Relaxed crystal structures

YZr2N5 (P4/mmm), relaxed in r2SCAN:
{"group": "P4/mmm", "cell": {"a": 3.249, "c": 10.418}, "sites": [["Y", "1c", 0.5, 0.5, 0], ["N", "1a", 0, 0, 0], ["Zr", "2g", 0, 0, 0.2303], ["N", "2h", 0.5, 0.5, 0.2271], ["N", "2g", 0, 0, 0.4456]]}

Y3N5 (P4/mmm), relaxed in r2SCAN:
{"group": "P4/mmm", "cell": {"a": 3.405, "c": 11.283}, "sites": [["Y", "1c", 0.5, 0.5, 0], ["N", "1a", 0, 0, 0], ["Y", "2g", 0, 0, 0.2157], ["N", "2h", 0.5, 0.5, 0.2107], ["N", "2g", 0, 0, 0.4512]]}

Y13N15 (P4/mmm), relaxed in r2SCAN:
{"group": "P4/mmm", "cell": {"a": 3.448, "c": 35.795}, "sites": [["Y", "1a", 0, 0, 0], ["N", "1c", 0.5, 0.5, 0], ["Y", "2h", 0.5, 0.5, 0.0685], ["N", "2g", 0, 0, 0.0685], ["Y", "2g", 0, 0, 0.1371], ["N", "2h", 0.5, 0.5, 0.1371], ["Y", "2h", 0.5, 0.5, 0.2056], ["N", "2g", 0, 0, 0.2056], ["Y", "2g", 0, 0, 0.2741], ["N", "2h", 0.5, 0.5, 0.2739], ["Y", "2h", 0.5, 0.5, 0.3427], ["N", "2g", 0, 0, 0.3431], ["Y", "2g", 0, 0, 0.4101], ["N", "2h", 0.5, 0.5, 0.4085], ["N", "2g", 0, 0, 0.4846]]}

Y5N6 (I4/mmm), relaxed in r2SCAN:
{"group": "I4/mmm", "cell": {"a": 3.426, "c": 26.563}, "sites": [["Y", "2a", 0, 0, 0], ["N", "4e", 0, 0, 0.1129], ["Y", "4e", 0, 0, 0.2036], ["N", "4e", 0, 0, 0.2962], ["Y", "4e", 0, 0, 0.3889], ["N", "4e", 0, 0, 0.4744]]}

Y13N15 (Cmmm), relaxed in r2SCAN:
{"group": "Cmmm", "cell": {"a": 4.877, "b": 4.88, "c": 36.146}, "sites": [["Y", "2a", 0, 0, 0], ["N", "2b", 0.5, 0, 0], ["Y", "4l", 0, 0.5, 0.0678], ["N", "4k", 0, 0, 0.0678], ["Y", "4k", 0, 0, 0.1357], ["N", "4l", 0, 0.5, 0.1357], ["Y", "4l", 0, 0.5, 0.2035], ["N", "4k", 0, 0, 0.2036], ["Y", "4k", 0, 0, 0.2713], ["N", "4l", 0, 0.5, 0.2712], ["Y", "4l", 0, 0.5, 0.3393], ["N", "4k", 0, 0, 0.3398], ["Y", "4k", 0, 0, 0.4054], ["N", "4l", 0, 0.5, 0.4041], ["N", "4h", 0.1124, 0, 0.5]]}

Y13N15 (P4/nmm), relaxed in r2SCAN:
{"group": "P4/nmm", "origin": 2, "cell": {"a": 3.455, "c": 71.272}, "sites": [["Y", "2c", 0.25, 0.25, 0.0172], ["N", "2c", 0.25, 0.25, 0.0516], ["Y", "2c", 0.25, 0.25, 0.086], ["N", "2c", 0.25, 0.25, 0.1203], ["Y", "2c", 0.25, 0.25, 0.1547], ["N", "2c", 0.25, 0.25, 0.1891], ["Y", "2c", 0.25, 0.25, 0.2235], ["N", "2c", 0.25, 0.25, 0.2579], ["Y", "2c", 0.25, 0.25, 0.2922], ["N", "2c", 0.25, 0.25, 0.3266], ["Y", "2c", 0.25, 0.25, 0.361], ["N", "2c", 0.25, 0.25, 0.3956], ["Y", "2c", 0.25, 0.25, 0.4291], ["N", "2c", 0.25, 0.25, 0.4668], ["N", "2c", 0.25, 0.25, 0.4822], ["N", "2c", 0.25, 0.25, 0.9828], ["Y", "2c", 0.25, 0.25, 0.9484], ["N", "2c", 0.25, 0.25, 0.914], ["Y", "2c", 0.25, 0.25, 0.8797], ["N", "2c", 0.25, 0.25, 0.8453], ["Y", "2c", 0.25, 0.25, 0.8109], ["N", "2c", 0.25, 0.25, 0.7765], ["Y", "2c", 0.25, 0.25, 0.7422], ["N", "2c", 0.25, 0.25, 0.7078], ["Y", "2c", 0.25, 0.25, 0.6734], ["N", "2c", 0.25, 0.25, 0.6391], ["Y", "2c", 0.25, 0.25, 0.6046], ["N", "2c", 0.25, 0.25, 0.5716]]}
